Relaxed crystal structures

LiLuGeO4 (I-4), relaxed in r2SCAN:
{"group": "I-4", "cell": {"a": 4.997, "c": 6.224}, "sites": [["Ge", "2a", 0, 0, 0], ["Lu", "2b", 0, 0, 0.5], ["Li", "2c", 0, 0.5, 0.25], ["O", "8g", 0.2005, 0.2157, 0.1538]]}

LiLuGe2O6 (R3), relaxed in r2SCAN:
{"group": "R3", "cell": {"a": 4.989, "c": 14.958}, "sites": [["Lu", "3a", 0, 0, 0.355], ["Li", "3a", 0, 0, 0.5925], ["Ge", "3a", 0, 0, 0.1591], ["Ge", "3a", 0, 0, 0.841], ["O", "9b", 0.3224, 0.0362, 0.2396], ["O", "9b", 0.6747, 0.9675, 0.764]]}

LiScGe2O6 (R3), relaxed in r2SCAN:
{"group": "R3", "cell": {"a": 4.951, "c": 14.125}, "sites": [["Sc", "3a", 0, 0, 0.355], ["Li", "3a", 0, 0, 0.6216], ["Ge", "3a", 0, 0, 0.1559], ["Ge", "3a", 0, 0, 0.8435], ["O", "9b", 0.3183, 0.0324, 0.2422], ["O", "9b", 0.6787, 0.9758, 0.7586]]}

LiGeTaO5 (Cc), relaxed in r2SCAN:
{"group": "Cc", "cell": {"a": 10.242, "b": 4.97, "c": 6.997, "beta": 111.95}, "sites": [["Ge", "4a", 0, 0.0264, 0], ["Ta", "4a", 0.1334, 0.4962, 0.2579], ["Li", "4a", 0.8471, 0.4775, 0.2589], ["O", "4a", 0.0155, 0.8313, 0.2516], ["O", "4a", 0.9398, 0.3417, 0.0694], ["O", "4a", 0.102, 0.6993, 0.9785], ["O", "4a", 0.8234, 0.885, 0.8627], ["O", "4a", 0.1804, 0.1833, 0.1378]]}

LiLuGeO4 (P2/c), relaxed in r2SCAN:
{"group": "P2/c", "cell": {"a": 5.142, "b": 5.584, "c": 4.992, "beta": 94.7}, "sites": [["Ge", "2e", 0, 0.1471, 0.25], ["Li", "2e", 0, 0.6123, 0.25], ["Lu", "2f", 0.5, 0.7077, 0.25], ["O", "4g", 0.1989, 0.8968, 0.4448], ["O", "4g", 0.2316, 0.3771, 0.4047]]}

LiLuGe2O6 (P312), relaxed in r2SCAN:
{"group": "P312", "cell": {"a": 4.937, "c": 4.808}, "sites": [["Lu", "1a", 0, 0, 0], ["Li", "1c", "1/3", "2/3", 0], ["Ge", "1d", "1/3", "2/3", 0.5], ["Ge", "1f", "2/3", "1/3", 0.5], ["O", "6l", 0.365, -0.0045, 0.2769]]}

LiLuGe2O6 (P-31c), relaxed in r2SCAN:
{"group": "P-31c", "cell": {"a": 4.954, "c": 9.515}, "sites": [["Lu", "2a", 0, 0, 0.25], ["Li", "2c", "1/3", "2/3", 0.25], ["Ge", "4f", "1/3", "2/3", 0.985], ["O", "12i", 0.3608, -0.0117, 0.1117]]}

LiTlGe2O6 (P-31c), relaxed in r2SCAN:
{"group": "P-31c", "cell": {"a": 4.989, "c": 9.549}, "sites": [["Tl", "2a", 0, 0, 0.25], ["Li", "2c", "1/3", "2/3", 0.25], ["Ge", "4f", "1/3", "2/3", 0.9842], ["O", "12i", 0.3673, -0.012, 0.1108]]}
